Relaxed structures from a DFT study of HNMe2 adsorbed on hydroxylated monoclinic HfO2(-111), with 2.3 terminal OH, 2.3 bridging OH and 2.3 H2O per nm²

They can include metastable forms and reference structures, such as a clean host or a free molecule. Learned potentials proposed many of the starting structures, and made any amorphous part.

A slab (C2H31Hf36NO84), relaxed in r2SCAN+rVV10 with the first 54 atoms held:
154
Lattice="11.8704 0 0 -4.9449 11.0328 0 0 0 32" pbc="T T F"
H 5.781 0.335 5.001
H 0.175 4.016 5.002
H 6.436 7.677 5
H 2.74 1.61 5.149
H 3.403 8.965 5.148
O 3.085 2.509 5.249
H 2.27 3.106 5.204
H 9.008 5.277 5.155
O -2.521 6.178 5.25
H 8.532 6.772 5.204
O 3.746 9.864 5.249
H 2.93 10.46 5.204
O 6.57 0.337 5.549
O 7.226 7.679 5.548
O 0.965 4.016 5.55
H 7.351 2.435 5.778
H 1.745 6.111 5.779
H -3.86 9.795 5.774
O 7.866 3.129 6.224
O 2.26 6.805 6.224
O -3.345 10.486 6.223
O 10.631 0.476 6.784
O 5.026 4.154 6.785
O -0.58 7.831 6.784
O 4.208 0.469 6.934
O -1.397 4.146 6.936
O 4.867 7.824 6.936
Hf 9.511 2.274 7.338
Hf 3.906 5.952 7.338
Hf -1.699 9.63 7.337
Hf 3.778 2.548 7.42
Hf -1.828 6.225 7.42
Hf 4.438 9.903 7.42
O 8.237 0.675 7.487
O 2.632 4.353 7.487
O -2.974 8.031 7.483
Hf 6.253 0.118 7.598
O 1.75 1.951 7.561
Hf 0.649 3.796 7.598
O 8.016 5.628 7.565
Hf 6.913 7.473 7.598
O 2.41 9.307 7.561
Hf 0.501 0.396 7.899
Hf 6.766 4.074 7.9
Hf 1.161 7.751 7.899
O 5.815 2.093 8.199
O 0.21 5.771 8.199
O 6.476 9.449 8.198
O -0.583 2.231 8.48
O 5.682 5.909 8.48
O 0.077 9.586 8.479
O 8.479 3.11 8.806
O 2.873 6.789 8.806
O -2.731 10.466 8.805
O 3.739 2.842 9.459
O -1.869 6.514 9.457
O 4.395 10.197 9.46
O 6.619 0.16 9.84
O 1.01 3.84 9.845
O 7.277 7.514 9.837
O 0.203 0.295 10.025
O 6.47 3.966 10.021
O 0.865 7.645 10.019
Hf 5.464 1.993 10.358
Hf -0.141 5.667 10.355
Hf 6.122 9.351 10.358
O 4.208 0.414 10.613
O -1.398 4.09 10.623
Hf 5.998 5.965 10.612
O 4.867 7.768 10.612
Hf 0.394 9.645 10.615
Hf -0.271 2.297 10.657
O 9.641 1.678 10.81
Hf 8.517 3.478 10.817
O 4.037 5.36 10.801
Hf 2.904 7.161 10.809
O -1.567 9.038 10.798
Hf -2.703 10.844 10.804
Hf 8.392 0.095 11.038
Hf 2.787 3.778 11.035
Hf -2.818 7.46 11.026
O 1.773 1.808 11.389
O 8.036 5.474 11.393
O 2.431 9.154 11.397
O 7.235 1.936 11.579
O 1.623 5.615 11.58
O -3.981 9.298 11.564
O 4.523 2.936 11.936
O -1.079 6.618 11.928
O 5.177 10.286 11.939
O 6.001 6.292 12.627
O 0.404 9.971 12.629
O -0.273 2.606 12.678
O 3.223 7.209 12.941
O -2.381 10.882 12.932
O 8.842 3.532 12.979
O 2.441 3.674 13.178
O -3.179 7.364 13.153
O 3.086 11.016 13.182
Hf 1.47 1.692 13.511
Hf 7.735 5.373 13.506
Hf 2.139 9.049 13.526
Hf 7.599 1.951 13.796
Hf 1.983 5.63 13.798
Hf -3.621 9.31 13.788
O 0.244 0.118 13.909
O 5.607 1.405 13.877
O 6.508 3.806 13.902
O -0.006 5.083 13.93
Hf -1.132 6.912 13.944
O 0.903 7.485 13.89
O 6.262 8.749 13.879
Hf 4.47 3.211 13.965
Hf 5.13 10.566 13.971
Hf 4.986 7.166 14.094
Hf -0.616 10.851 14.088
Hf -1.294 3.508 14.234
O 9.631 1.576 14.5
O 4.02 5.293 14.498
O -1.582 8.972 14.492
O 3.234 1.615 14.621
O -2.393 5.365 14.577
O 3.879 8.968 14.636
O 0.516 2.658 15.157
O 6.657 6.34 15.193
O 1.043 10.018 15.193
H 1.031 3.375 15.567
H 7.164 7.08 15.584
H 1.554 10.742 15.604
O 7.241 1.615 15.841
O -3.961 8.941 15.833
O 1.648 5.351 15.866
H 5.933 2.599 16.211
O 5.147 3.222 16.173
H 5.527 4.109 16.243
H 0.396 6.334 16.171
O -0.454 6.886 16.171
H 6.608 9.863 16.186
O 5.817 10.492 16.171
H 11.158 0.335 16.271
H -0.158 7.799 16.293
H 8.048 1.541 16.357
H 2.456 5.375 16.389
H -3.161 8.95 16.368
N -1.57 3.754 16.688
H 8.901 5.328 16.742
H -0.84 4.455 16.818
H 8.208 3.711 16.928
H -0.247 2.21 17.228
C 9.048 4.355 17.196
H 9.9 1.813 17.383
C 10.65 2.593 17.524
H 9.079 4.452 18.286
H -1.202 2.859 18.585

A slab (C2H31Hf36NO84), relaxed in r2SCAN+rVV10 with the first 54 atoms held:
154
Lattice="11.8704 0 0 -4.9449 11.0328 0 0 0 32" pbc="T T F"
H 5.781 0.335 5.001
H 0.175 4.016 5.002
H 6.436 7.677 5
H 2.74 1.61 5.149
H 3.403 8.965 5.148
O 3.085 2.509 5.249
H 2.27 3.106 5.204
H 9.008 5.277 5.155
O -2.521 6.178 5.25
H 8.532 6.772 5.204
O 3.746 9.864 5.249
H 2.93 10.46 5.204
O 6.57 0.337 5.549
O 7.226 7.679 5.548
O 0.965 4.016 5.55
H 7.351 2.435 5.778
H 1.745 6.111 5.779
H -3.86 9.795 5.774
O 7.866 3.129 6.224
O 2.26 6.805 6.224
O -3.345 10.486 6.223
O 10.631 0.476 6.784
O 5.026 4.154 6.785
O -0.58 7.831 6.784
O 4.208 0.469 6.934
O -1.397 4.146 6.936
O 4.867 7.824 6.936
Hf 9.511 2.274 7.338
Hf 3.906 5.952 7.338
Hf -1.699 9.63 7.337
Hf 3.778 2.548 7.42
Hf -1.828 6.225 7.42
Hf 4.438 9.903 7.42
O 8.237 0.675 7.487
O 2.632 4.353 7.487
O -2.974 8.031 7.483
Hf 6.253 0.118 7.598
O 1.75 1.951 7.561
Hf 0.649 3.796 7.598
O 8.016 5.628 7.565
Hf 6.913 7.473 7.598
O 2.41 9.307 7.561
Hf 0.501 0.396 7.899
Hf 6.766 4.074 7.9
Hf 1.161 7.751 7.899
O 5.815 2.093 8.199
O 0.21 5.771 8.199
O 6.476 9.449 8.198
O -0.583 2.231 8.48
O 5.682 5.909 8.48
O 0.077 9.586 8.479
O 8.479 3.11 8.806
O 2.873 6.789 8.806
O -2.731 10.466 8.805
O 3.74 2.851 9.46
O -1.866 6.519 9.457
O 4.398 10.202 9.457
O 6.62 0.165 9.84
O 1.012 3.843 9.843
O 7.278 7.512 9.836
O 0.203 0.296 10.025
O 6.471 3.968 10.021
O 0.864 7.645 10.021
Hf 5.462 1.997 10.358
Hf -0.139 5.668 10.354
Hf 6.123 9.35 10.357
O 4.206 0.416 10.601
O -1.398 4.089 10.605
Hf 5.998 5.967 10.613
O 4.867 7.768 10.605
Hf 0.396 9.647 10.613
Hf -0.269 2.301 10.656
O 9.648 1.681 10.826
Hf 8.52 3.483 10.818
O 4.038 5.364 10.808
Hf 2.904 7.163 10.809
O -1.562 9.035 10.808
Hf -2.702 10.841 10.801
Hf 8.394 0.096 11.034
Hf 2.785 3.784 11.038
Hf -2.818 7.456 11.027
O 1.776 1.811 11.38
O 8.035 5.476 11.393
O 2.434 9.157 11.392
O 7.237 1.944 11.58
O 1.624 5.616 11.58
O -3.978 9.294 11.557
O 4.519 2.943 11.935
O -1.092 6.585 11.937
O 5.169 10.271 11.936
O 6.011 6.307 12.63
O 0.414 9.996 12.619
O -0.251 2.652 12.68
O 3.233 7.217 12.946
O -2.371 10.888 12.927
O 8.855 3.55 12.981
O 2.436 3.68 13.194
O -3.179 7.369 13.157
O 3.094 11.023 13.175
Hf 1.482 1.684 13.494
Hf 7.744 5.378 13.51
Hf 2.14 9.059 13.522
O 0.232 0.117 13.816
Hf 7.6 1.956 13.786
Hf 1.999 5.649 13.808
O 0.886 7.502 13.809
Hf -3.619 9.318 13.783
O 5.602 1.412 13.853
O 6.518 3.808 13.918
Hf -1.128 6.924 13.947
O 6.267 8.758 13.905
Hf 4.472 3.215 13.965
O 0.022 5.089 14.02
Hf 5.128 10.575 13.967
Hf 4.994 7.173 14.098
Hf -0.608 10.859 14.082
Hf -1.273 3.511 14.247
O 9.62 1.602 14.507
O 4.044 5.285 14.481
O -1.576 8.975 14.478
O 3.229 1.618 14.626
O -2.403 5.379 14.605
O 3.883 8.98 14.64
O 0.457 2.51 15.174
O 6.658 6.338 15.203
O 1.041 10.019 15.184
H 7.172 7.058 15.61
H 1.552 10.756 15.582
H 0.994 3.082 15.734
O 7.204 1.516 15.809
O -3.937 9.063 15.841
O 1.767 5.694 15.884
H 11.198 0.504 16.148
O 5.861 10.65 16.145
H 5.925 2.536 16.195
O 5.152 3.178 16.173
H 0.473 6.511 16.173
O -0.436 6.979 16.16
H 6.652 10.025 16.188
H 8.005 1.454 16.335
H 5.55 4.056 16.261
H -0.239 7.921 16.268
H 2.583 5.743 16.387
H -3.132 9.075 16.366
H 8.328 3.857 16.542
H -1.483 5.043 16.511
N -1.445 4.037 16.67
C 9.132 3.657 17.249
H 0.549 4.249 17.298
H 9.152 2.592 17.486
C -0.373 3.778 17.64
H -0.221 2.704 17.745
H 8.929 4.205 18.176
H -0.627 4.192 18.622

A slab (C2H31Hf36NO84), relaxed in r2SCAN+rVV10 with the first 54 atoms held:
154
Lattice="11.8704 0 0 -4.9449 11.0328 0 0 0 32" pbc="T T F"
H 5.781 0.335 5.001
H 0.175 4.016 5.002
H 6.436 7.677 5
H 2.74 1.61 5.149
H 3.403 8.965 5.148
O 3.085 2.509 5.249
H 2.27 3.106 5.204
H 9.008 5.277 5.155
O -2.521 6.178 5.25
H 8.532 6.772 5.204
O 3.746 9.864 5.249
H 2.93 10.46 5.204
O 6.57 0.337 5.549
O 7.226 7.679 5.548
O 0.965 4.016 5.55
H 7.351 2.435 5.778
H 1.745 6.111 5.779
H -3.86 9.795 5.774
O 7.866 3.129 6.224
O 2.26 6.805 6.224
O -3.345 10.486 6.223
O 10.631 0.476 6.784
O 5.026 4.154 6.785
O -0.58 7.831 6.784
O 4.208 0.469 6.934
O -1.397 4.146 6.936
O 4.867 7.824 6.936
Hf 9.511 2.274 7.338
Hf 3.906 5.952 7.338
Hf -1.699 9.63 7.337
Hf 3.778 2.548 7.42
Hf -1.828 6.225 7.42
Hf 4.438 9.903 7.42
O 8.237 0.675 7.487
O 2.632 4.353 7.487
O -2.974 8.031 7.483
Hf 6.253 0.118 7.598
O 1.75 1.951 7.561
Hf 0.649 3.796 7.598
O 8.016 5.628 7.565
Hf 6.913 7.473 7.598
O 2.41 9.307 7.561
Hf 0.501 0.396 7.899
Hf 6.766 4.074 7.9
Hf 1.161 7.751 7.899
O 5.815 2.093 8.199
O 0.21 5.771 8.199
O 6.476 9.449 8.198
O -0.583 2.231 8.48
O 5.682 5.909 8.48
O 0.077 9.586 8.479
O 8.479 3.11 8.806
O 2.873 6.789 8.806
O -2.731 10.466 8.805
O 3.739 2.845 9.46
O -1.868 6.515 9.457
O 4.396 10.196 9.458
O 6.618 0.163 9.84
O 1.01 3.841 9.845
O 7.278 7.513 9.837
O 0.203 0.295 10.025
O 6.471 3.966 10.021
O 0.863 7.644 10.019
Hf 5.461 1.995 10.359
Hf -0.141 5.668 10.357
Hf 6.123 9.349 10.356
O 4.207 0.415 10.61
O -1.399 4.09 10.618
Hf 5.999 5.965 10.614
O 4.868 7.767 10.613
Hf 0.394 9.644 10.614
Hf -0.271 2.298 10.656
O 9.642 1.679 10.814
Hf 8.518 3.48 10.817
O 4.038 5.361 10.802
Hf 2.904 7.16 10.809
O -1.567 9.037 10.801
Hf -2.704 10.843 10.803
Hf 8.392 0.094 11.033
Hf 2.785 3.781 11.037
Hf -2.817 7.457 11.028
O 1.773 1.81 11.388
O 8.036 5.474 11.396
O 2.431 9.152 11.392
O 7.236 1.94 11.582
O 1.625 5.615 11.578
O -3.981 9.296 11.562
O 4.523 2.943 11.936
O -1.084 6.607 11.933
O 5.175 10.283 11.936
O 6.005 6.289 12.631
O 0.405 9.976 12.623
O -0.269 2.621 12.677
O 3.231 7.212 12.945
O -2.382 10.886 12.929
O 8.844 3.54 12.981
O 2.437 3.676 13.185
O -3.181 7.363 13.156
O 3.081 11.009 13.171
Hf 1.469 1.692 13.507
Hf 7.742 5.375 13.513
Hf 2.139 9.05 13.523
Hf 7.597 1.943 13.787
Hf 1.992 5.637 13.805
Hf -3.622 9.312 13.786
O 0.239 0.119 13.882
O 5.602 1.404 13.86
O 6.519 3.801 13.931
O 0.9 7.489 13.855
O 6.262 8.751 13.883
Hf 4.471 3.211 13.966
O 0.005 5.084 13.955
Hf -1.132 6.919 13.952
Hf 5.125 10.566 13.963
Hf 4.992 7.166 14.097
Hf -0.617 10.852 14.081
Hf -1.291 3.529 14.229
O 9.616 1.569 14.478
O 4.036 5.285 14.491
O -1.584 8.976 14.481
O 3.229 1.617 14.62
O -2.388 5.374 14.593
O 3.882 8.975 14.643
O 0.476 2.611 15.177
O 6.662 6.344 15.197
O 1.036 10.012 15.186
H 0.997 3.309 15.605
H 7.172 7.079 15.591
H 1.542 10.749 15.586
O 7.207 1.521 15.825
O -3.957 8.972 15.834
O 1.693 5.454 15.868
H 11.282 0.412 16.145
H 5.908 2.533 16.209
O 5.134 3.171 16.18
H 0.407 6.399 16.175
O -0.431 6.965 16.157
H -0.115 7.878 16.232
H 6.617 9.927 16.199
O 5.865 10.599 16.166
H 8.011 3.879 16.32
H 5.526 4.05 16.279
H 7.978 1.406 16.385
H 2.503 5.475 16.385
H -3.155 8.97 16.365
H 9.911 2.437 16.639
N 10.06 3.445 16.629
C 8.804 4.106 17.03
H 8.964 5.181 17.029
H 0.102 3.134 17.468
H -0.49 4.805 17.532
C -0.772 3.758 17.629
H 8.491 3.778 18.027
H -1.15 3.587 18.643

A slab (C2H31Hf36NO84), relaxed in r2SCAN+rVV10 with the first 54 atoms held:
154
Lattice="11.8704 0 0 -4.9449 11.0328 0 0 0 32" pbc="T T F"
H 5.781 0.335 5.001
H 0.175 4.016 5.002
H 6.436 7.677 5
H 2.74 1.61 5.149
H 3.403 8.965 5.148
O 3.085 2.509 5.249
H 2.27 3.106 5.204
H 9.008 5.277 5.155
O -2.521 6.178 5.25
H 8.532 6.772 5.204
O 3.746 9.864 5.249
H 2.93 10.46 5.204
O 6.57 0.337 5.549
O 7.226 7.679 5.548
O 0.965 4.016 5.55
H 7.351 2.435 5.778
H 1.745 6.111 5.779
H -3.86 9.795 5.774
O 7.866 3.129 6.224
O 2.26 6.805 6.224
O -3.345 10.486 6.223
O 10.631 0.476 6.784
O 5.026 4.154 6.785
O -0.58 7.831 6.784
O 4.208 0.469 6.934
O -1.397 4.146 6.936
O 4.867 7.824 6.936
Hf 9.511 2.274 7.338
Hf 3.906 5.952 7.338
Hf -1.699 9.63 7.337
Hf 3.778 2.548 7.42
Hf -1.828 6.225 7.42
Hf 4.438 9.903 7.42
O 8.237 0.675 7.487
O 2.632 4.353 7.487
O -2.974 8.031 7.483
Hf 6.253 0.118 7.598
O 1.75 1.951 7.561
Hf 0.649 3.796 7.598
O 8.016 5.628 7.565
Hf 6.913 7.473 7.598
O 2.41 9.307 7.561
Hf 0.501 0.396 7.899
Hf 6.766 4.074 7.9
Hf 1.161 7.751 7.899
O 5.815 2.093 8.199
O 0.21 5.771 8.199
O 6.476 9.449 8.198
O -0.583 2.231 8.48
O 5.682 5.909 8.48
O 0.077 9.586 8.479
O 8.479 3.11 8.806
O 2.873 6.789 8.806
O -2.731 10.466 8.805
O 3.743 2.865 9.461
O -1.855 6.548 9.461
O 4.405 10.219 9.455
O 6.621 0.168 9.835
O 1.022 3.85 9.836
O 7.285 7.516 9.838
O 0.205 0.296 10.023
O 6.471 3.974 10.023
O 0.863 7.647 10.025
Hf 5.461 1.998 10.357
Hf -0.14 5.672 10.36
Hf 6.124 9.349 10.357
O -1.405 4.091 10.549
O 4.199 0.417 10.575
Hf -0.26 2.301 10.613
Hf 6.002 5.974 10.617
O 4.863 7.768 10.578
Hf 0.396 9.653 10.616
Hf 8.516 3.493 10.81
O 4.045 5.365 10.835
Hf 2.904 7.167 10.808
Hf -2.703 10.851 10.812
O 9.66 1.686 10.851
O -1.553 9.037 10.85
Hf 8.393 0.105 11.034
Hf 2.785 3.783 11.049
Hf -2.814 7.453 11.043
O 1.767 1.819 11.391
O 8.039 5.489 11.39
O 2.434 9.168 11.383
O 7.235 1.946 11.57
O 1.628 5.62 11.588
O -3.973 9.291 11.564
O 4.504 2.909 11.946
O 5.15 10.24 11.937
O -1.115 6.528 11.963
O -0.203 2.777 12.61
O 6.049 6.372 12.625
O 0.444 10.076 12.614
O 8.858 3.573 12.939
O 3.255 7.249 12.939
O -2.359 10.928 12.937
O 8.037 0.012 13.185
O 2.442 3.706 13.214
O -3.164 7.372 13.203
Hf 1.473 1.731 13.537
Hf 7.775 5.391 13.518
Hf 2.151 9.079 13.507
O 0.218 0.147 13.703
O 0.869 7.534 13.692
Hf 7.61 1.994 13.787
O 6.509 3.842 13.823
Hf 2.02 5.694 13.808
Hf -3.602 9.352 13.785
O 5.623 1.438 13.947
Hf 4.481 3.243 13.972
Hf -1.113 6.929 13.986
O 6.294 8.787 13.975
Hf 5.135 10.599 13.961
Hf -1.233 3.511 14.118
O 0.081 5.127 14.139
Hf 5.015 7.2 14.093
Hf -0.605 10.887 14.083
O 9.632 1.639 14.43
O -1.554 9.002 14.448
O 4.065 5.307 14.458
O -2.364 5.317 14.645
O 3.888 8.999 14.64
O 3.219 1.646 14.652
O 0.312 2.501 15.16
O 6.652 6.311 15.211
O 1.032 9.989 15.198
H 7.176 6.983 15.673
H 1.557 10.667 15.653
O 7.312 1.808 15.851
O 1.917 6.098 15.876
O -3.858 9.316 15.852
H 11.204 0.692 16.03
H 0.796 2.952 16.001
O -0.39 7.189 16.134
H -0.227 8.145 16.145
O 5.901 10.821 16.099
H 6.025 2.714 16.186
O 5.201 3.305 16.152
H 5.542 4.21 16.213
H 0.538 6.778 16.168
H 6.715 10.229 16.173
H 2.733 6.336 16.322
H 8.113 1.8 16.382
H -3.052 9.31 16.373
H 1.764 4.441 16.896
N 1.297 3.597 17.231
H 3.088 2.533 17.387
H -0.484 4.686 17.366
C 2.198 2.731 17.983
C 0.1 3.987 17.968
H 1.695 1.782 18.188
H -0.506 3.101 18.172
H 2.498 3.173 18.942
H 0.333 4.469 18.925
